Relaxed structures from a DFT study of the fcc Cu(111) / 12 C atoms per nm² / fcc Cu(111) junction

They can include metastable forms and reference structures, such as a clean host or a free molecule. Learned potentials proposed many of the starting structures, and made any amorphous part.

One of the parted halves (C4Cu58), relaxed in r2SCAN with the first 24 atoms held:
62
Lattice="8.7585 0 0 -4.3793 7.5851 0 0 0 34" pbc="T T F"
Cu 2.92 0 6.5
Cu 7.299 0 6.5
Cu 0.73 1.264 6.5
Cu 5.109 1.264 6.5
Cu -1.46 2.528 6.5
Cu 2.92 2.528 6.5
Cu 0.73 3.793 6.5
Cu 5.109 3.793 6.5
Cu -1.46 5.057 6.5
Cu 2.92 5.057 6.5
Cu -3.649 6.321 6.5
Cu 0.73 6.321 6.5
Cu 1.46 0 8.564
Cu 5.839 0 8.564
Cu -0.73 1.264 8.564
Cu 3.649 1.264 8.564
Cu 1.46 2.528 8.564
Cu 5.839 2.528 8.564
Cu -0.73 3.793 8.564
Cu 3.649 3.793 8.564
Cu -2.92 5.057 8.564
Cu 1.46 5.057 8.564
Cu -0.73 6.321 8.564
Cu 3.649 6.321 8.564
Cu 0.009 0.016 10.64
Cu 4.386 0.004 10.644
Cu 6.578 1.249 10.627
Cu 2.192 1.263 10.628
Cu 0.007 2.522 10.614
Cu 4.386 2.518 10.6
Cu -2.174 3.787 10.597
Cu 2.195 3.792 10.618
Cu 0.009 5.056 10.61
Cu 4.381 5.069 10.616
Cu -2.186 6.325 10.624
Cu 2.178 6.326 10.629
Cu 5.114 3.806 12.614
Cu -1.474 5.035 12.637
Cu 0.765 1.33 12.72
Cu 5.135 1.305 12.694
Cu -1.449 2.527 12.654
Cu 2.973 2.533 12.669
Cu 0.747 3.799 12.671
Cu 2.927 5.047 12.658
Cu -3.642 6.319 12.708
Cu 0.687 6.315 12.722
Cu 2.939 7.549 12.701
Cu -1.471 7.56 12.693
Cu 5.81 0.039 14.703
Cu 1.426 0.111 14.698
Cu 3.658 1.147 14.676
Cu 8.037 1.232 14.697
Cu 5.877 2.574 14.73
Cu -0.651 3.709 14.717
Cu 1.375 5.15 14.747
Cu 1.679 2.69 14.809
Cu -0.98 6.158 14.802
Cu 3.588 6.284 14.763
C 2.815 4.228 15.603
C -2.117 4.58 15.585
C 4.058 4.43 15.829
C 5.397 4.401 15.819

One of the parted halves (C4Cu59), relaxed in r2SCAN with the first 24 atoms held:
63
Lattice="8.7585 0 0 -4.3793 7.5851 0 0 0 34" pbc="T T F"
Cu 2.252 1.25 23.291
Cu 6.631 1.25 23.291
Cu 0.062 2.515 23.291
Cu 4.441 2.515 23.291
Cu -2.128 3.779 23.291
Cu 2.252 3.779 23.291
Cu 0.062 5.043 23.291
Cu 4.441 5.043 23.291
Cu -2.128 6.307 23.291
Cu 2.252 6.307 23.291
Cu -4.317 7.571 23.291
Cu 0.062 7.571 23.291
Cu -0.668 1.25 25.355
Cu 3.711 1.25 25.355
Cu 1.522 2.515 25.355
Cu 5.901 2.515 25.355
Cu -0.668 3.779 25.355
Cu 3.711 3.779 25.355
Cu -2.858 5.043 25.355
Cu 1.522 5.043 25.355
Cu -0.668 6.307 25.355
Cu 3.711 6.307 25.355
Cu -2.858 7.571 25.355
Cu 1.522 7.571 25.355
C 5.136 3.78 15.603
C 6.478 3.779 15.619
C 3.858 3.78 15.751
C -1.089 3.779 16.04
Cu 2.316 3.78 16.935
Cu 0.058 2.543 17.037
Cu 0.058 5.015 17.037
Cu 2.226 1.209 17.141
Cu 2.225 6.35 17.141
Cu 0.069 0.033 17.173
Cu 6.653 1.239 17.17
Cu 4.411 2.383 17.169
Cu 4.411 5.176 17.17
Cu -2.106 6.32 17.17
Cu 0.069 7.525 17.173
Cu 1.528 2.541 19.097
Cu 1.528 5.017 19.097
Cu 5.919 0.004 19.187
Cu 3.722 1.247 19.198
Cu -0.652 1.291 19.181
Cu 5.902 2.528 19.192
Cu -0.689 3.779 19.171
Cu 3.719 3.779 19.176
Cu -2.857 5.031 19.192
Cu -0.652 6.268 19.181
Cu 3.722 6.312 19.198
Cu -2.84 7.555 19.187
Cu 0.806 1.254 21.216
Cu -1.392 2.518 21.239
Cu 2.973 2.518 21.228
Cu 0.799 3.779 21.213
Cu 5.165 3.779 21.245
Cu -1.392 5.04 21.239
Cu 2.973 5.04 21.228
Cu 0.806 6.304 21.216
Cu -1.389 7.568 21.234
Cu 2.99 7.575 21.234
Cu 5.174 1.244 21.253
Cu -3.584 6.314 21.254

One of the parted halves (C6Cu58), relaxed in r2SCAN with the first 24 atoms held:
64
Lattice="8.7585 0 0 -4.3793 7.5851 0 0 0 34" pbc="T T F"
Cu 2.92 0 6.5
Cu 7.299 0 6.5
Cu 0.73 1.264 6.5
Cu 5.109 1.264 6.5
Cu -1.46 2.528 6.5
Cu 2.92 2.528 6.5
Cu 0.73 3.793 6.5
Cu 5.109 3.793 6.5
Cu -1.46 5.057 6.5
Cu 2.92 5.057 6.5
Cu -3.649 6.321 6.5
Cu 0.73 6.321 6.5
Cu 1.46 0 8.564
Cu 5.839 0 8.564
Cu -0.73 1.264 8.564
Cu 3.649 1.264 8.564
Cu 1.46 2.528 8.564
Cu 5.839 2.528 8.564
Cu -0.73 3.793 8.564
Cu 3.649 3.793 8.564
Cu -2.92 5.057 8.564
Cu 1.46 5.057 8.564
Cu -0.73 6.321 8.564
Cu 3.649 6.321 8.564
Cu 0.01 0.006 10.611
Cu 2.196 1.257 10.633
Cu 6.602 1.27 10.615
Cu 0.008 2.513 10.646
Cu 4.379 2.542 10.604
Cu -2.171 3.781 10.646
Cu 2.171 3.791 10.612
Cu 0.009 5.057 10.625
Cu 4.381 5.054 10.609
Cu -2.168 6.333 10.626
Cu 2.179 6.322 10.61
Cu 0.004 7.577 10.613
Cu 5.151 1.296 12.576
Cu 2.919 5.029 12.643
Cu -3.612 6.293 12.623
Cu 2.965 7.521 12.643
Cu 0.764 1.213 12.731
Cu 2.888 2.583 12.651
Cu 0.677 3.793 12.698
Cu 5.126 3.798 12.686
Cu -1.469 5.082 12.669
Cu 0.731 6.29 12.74
Cu 2.97 0.053 12.752
Cu -1.443 2.507 12.776
C 4.533 0.422 14.183
Cu 3.778 6.085 14.644
Cu 7.959 1.039 14.723
Cu 5.673 2.079 14.846
Cu 0.985 2.476 14.815
Cu -1.078 3.88 14.788
Cu 1.561 4.806 14.799
Cu 1.719 7.195 14.843
Cu -2.947 7.337 14.809
Cu 3.184 1.532 14.909
Cu -0.637 6.424 14.928
C -2.14 5.582 15.625
C 2.404 3.249 15.785
C 5.812 4.623 15.903
C 3.663 3.42 16.001
C 4.99 3.577 15.994

One of the parted halves (C2Cu59), relaxed in r2SCAN with the first 24 atoms held:
61
Lattice="8.7585 0 0 -4.3793 7.5851 0 0 0 34" pbc="T T F"
Cu 2.252 1.25 23.291
Cu 6.631 1.25 23.291
Cu 0.062 2.515 23.291
Cu 4.441 2.515 23.291
Cu -2.128 3.779 23.291
Cu 2.252 3.779 23.291
Cu 0.062 5.043 23.291
Cu 4.441 5.043 23.291
Cu -2.128 6.307 23.291
Cu 2.252 6.307 23.291
Cu -4.317 7.571 23.291
Cu 0.062 7.571 23.291
Cu -0.668 1.25 25.355
Cu 3.711 1.25 25.355
Cu 1.522 2.515 25.355
Cu 5.901 2.515 25.355
Cu -0.668 3.779 25.355
Cu 3.711 3.779 25.355
Cu -2.858 5.043 25.355
Cu 1.522 5.043 25.355
Cu -0.668 6.307 25.355
Cu 3.711 6.307 25.355
Cu -2.858 7.571 25.355
Cu 1.522 7.571 25.355
C -1.451 3.791 16.812
C 6.003 3.776 16.797
Cu 2.269 1.248 17.138
Cu 6.655 1.279 17.123
Cu 0.07 2.526 17.086
Cu 4.485 2.531 17.105
Cu 0.074 5.036 17.086
Cu 4.482 5.028 17.105
Cu -2.105 6.276 17.122
Cu 2.27 6.31 17.138
Cu 2.278 3.778 17.174
Cu -4.297 7.57 17.151
Cu 0.082 7.574 17.151
Cu 5.926 0.009 19.166
Cu -0.647 1.247 19.177
Cu 3.734 1.271 19.165
Cu 1.52 2.51 19.167
Cu 5.913 2.521 19.206
Cu -0.681 3.779 19.176
Cu 3.708 3.779 19.216
Cu -2.847 5.036 19.205
Cu 1.521 5.048 19.167
Cu -0.647 6.312 19.178
Cu 3.735 6.287 19.166
Cu -2.832 7.548 19.166
Cu 0.803 1.242 21.225
Cu 5.174 1.247 21.239
Cu -1.389 2.513 21.236
Cu 2.977 2.512 21.24
Cu 0.798 3.779 21.221
Cu 5.176 3.779 21.249
Cu -1.389 5.045 21.236
Cu 2.977 5.045 21.24
Cu -3.584 6.311 21.239
Cu 0.803 6.316 21.225
Cu -1.386 7.578 21.224
Cu 2.993 7.565 21.224

One of the parted halves (C5Cu58), relaxed in r2SCAN with the first 24 atoms held:
63
Lattice="8.7585 0 0 -4.3793 7.5851 0 0 0 34" pbc="T T F"
Cu 2.92 0 6.5
Cu 7.299 0 6.5
Cu 0.73 1.264 6.5
Cu 5.109 1.264 6.5
Cu -1.46 2.528 6.5
Cu 2.92 2.528 6.5
Cu 0.73 3.793 6.5
Cu 5.109 3.793 6.5
Cu -1.46 5.057 6.5
Cu 2.92 5.057 6.5
Cu -3.649 6.321 6.5
Cu 0.73 6.321 6.5
Cu 1.46 0 8.564
Cu 5.839 0 8.564
Cu -0.73 1.264 8.564
Cu 3.649 1.264 8.564
Cu 1.46 2.528 8.564
Cu 5.839 2.528 8.564
Cu -0.73 3.793 8.564
Cu 3.649 3.793 8.564
Cu -2.92 5.057 8.564
Cu 1.46 5.057 8.564
Cu -0.73 6.321 8.564
Cu 3.649 6.321 8.564
Cu -0.003 0.011 10.625
Cu 2.198 1.257 10.61
Cu 6.574 1.258 10.644
Cu 0.009 2.53 10.607
Cu 4.393 2.508 10.617
Cu -2.169 3.794 10.601
Cu 2.196 3.792 10.616
Cu 0.016 5.062 10.64
Cu 4.385 5.059 10.601
Cu -2.181 6.325 10.611
Cu 2.176 6.322 10.636
Cu 0.023 7.577 10.646
Cu 2.938 2.557 12.648
Cu 5.12 3.792 12.616
Cu 0.769 1.292 12.66
Cu -1.443 2.524 12.659
Cu 0.754 3.796 12.681
Cu -1.479 5.03 12.658
Cu 2.961 5.063 12.654
Cu -3.617 6.31 12.651
Cu -1.449 7.577 12.67
Cu 2.937 7.565 12.682
Cu 5.116 1.276 12.776
Cu 0.719 6.271 12.849
C 4.191 0.003 14.188
Cu 1.534 0.089 14.68
Cu -0.631 1.244 14.694
Cu -0.636 3.735 14.739
Cu 3.753 6.389 14.672
Cu 1.46 2.549 14.807
Cu 6.017 2.567 14.757
Cu 1.706 4.97 14.805
Cu 1.606 7.582 14.846
Cu 3.692 1.663 14.935
Cu -0.982 6.081 14.996
C 2.935 3.507 15.602
C -2.15 4.671 15.632
C 4.173 3.771 15.852
C 5.417 4.265 15.877

One of the parted halves (C3Cu59), relaxed in r2SCAN with the first 24 atoms held:
62
Lattice="8.7585 0 0 -4.3793 7.5851 0 0 0 34" pbc="T T F"
Cu 2.252 1.25 23.291
Cu 6.631 1.25 23.291
Cu 0.062 2.515 23.291
Cu 4.441 2.515 23.291
Cu -2.128 3.779 23.291
Cu 2.252 3.779 23.291
Cu 0.062 5.043 23.291
Cu 4.441 5.043 23.291
Cu -2.128 6.307 23.291
Cu 2.252 6.307 23.291
Cu -4.317 7.571 23.291
Cu 0.062 7.571 23.291
Cu -0.668 1.25 25.355
Cu 3.711 1.25 25.355
Cu 1.522 2.515 25.355
Cu 5.901 2.515 25.355
Cu -0.668 3.779 25.355
Cu 3.711 3.779 25.355
Cu -2.858 5.043 25.355
Cu 1.522 5.043 25.355
Cu -0.668 6.307 25.355
Cu 3.711 6.307 25.355
Cu -2.858 7.571 25.355
Cu 1.522 7.571 25.355
C -2.127 3.779 15.953
C -0.832 3.778 16.103
C 5.339 3.779 16.122
Cu 6.634 1.305 17.109
Cu 0.144 2.468 17.061
Cu 4.375 2.468 17.092
Cu 0.144 5.089 17.061
Cu 4.375 5.09 17.092
Cu -2.125 6.254 17.109
Cu -4.312 7.572 17.15
Cu 0.068 7.571 17.15
Cu 2.256 1.184 17.166
Cu 2.258 3.779 17.193
Cu 2.256 6.374 17.166
Cu 5.915 0.028 19.171
Cu -0.658 1.272 19.154
Cu 3.727 1.265 19.18
Cu 1.53 2.5 19.174
Cu 5.904 2.531 19.183
Cu -0.662 3.779 19.162
Cu 3.72 3.779 19.206
Cu -2.854 5.027 19.183
Cu 1.53 5.057 19.174
Cu -0.658 6.285 19.154
Cu 3.727 6.293 19.18
Cu -2.843 7.529 19.171
Cu 0.797 1.242 21.221
Cu 5.173 1.247 21.247
Cu -1.392 2.515 21.225
Cu 2.981 2.514 21.247
Cu 0.802 3.779 21.232
Cu 5.176 3.779 21.244
Cu -1.392 5.042 21.225
Cu 2.981 5.044 21.247
Cu -3.585 6.31 21.247
Cu 0.797 6.315 21.221
Cu -1.39 7.573 21.222
Cu 2.989 7.57 21.222
